Relaxed surfaces of RbTaP2O8 (C2/m)

Miller indices refer to the conventional cell with roughly a = 8.8 Å, b = 5.3 Å, c = 8.6 Å, beta = 93.2°. A slab's termination, or an adsorbate's site, needn't be the most stable one. Unless it was free, the lattice is the bulk crystal's, which may come from another functional.

A (001) slab (16 O, 4 P, 2 Rb and 2 Ta atoms), relaxed in r2SCAN+rVV10 with the first 10 atoms held:
24
Lattice="4.9977 0 0 2.252 4.4615 0 0 0 31.3129" pbc="T T F"
O 1.301 0.801 12.672
O 3.66 0.796 13.409
O 2.36 2.909 13.409
P 2.262 1.392 13.749
O 1.851 1.139 15.143
Rb 6.721 4.136 16.17
O 4.34 2.671 17.198
P 3.93 2.418 18.592
O 3.832 0.901 18.932
O 2.531 3.015 18.932
Rb 7.193 4.427 8.216
O 4.826 2.97 8.934
P 4.45 2.739 10.371
O 4.37 1.223 10.676
O 3.061 3.35 10.676
O 5.439 3.347 11.388
Ta 6.992 4.303 12.116
O 4.908 3.02 19.634
Ta 6.459 3.975 20.337
O 0.784 0.482 20.869
O 3.125 0.48 21.612
O 1.837 2.573 21.612
P 1.729 1.064 21.974
O 1.284 0.79 23.348
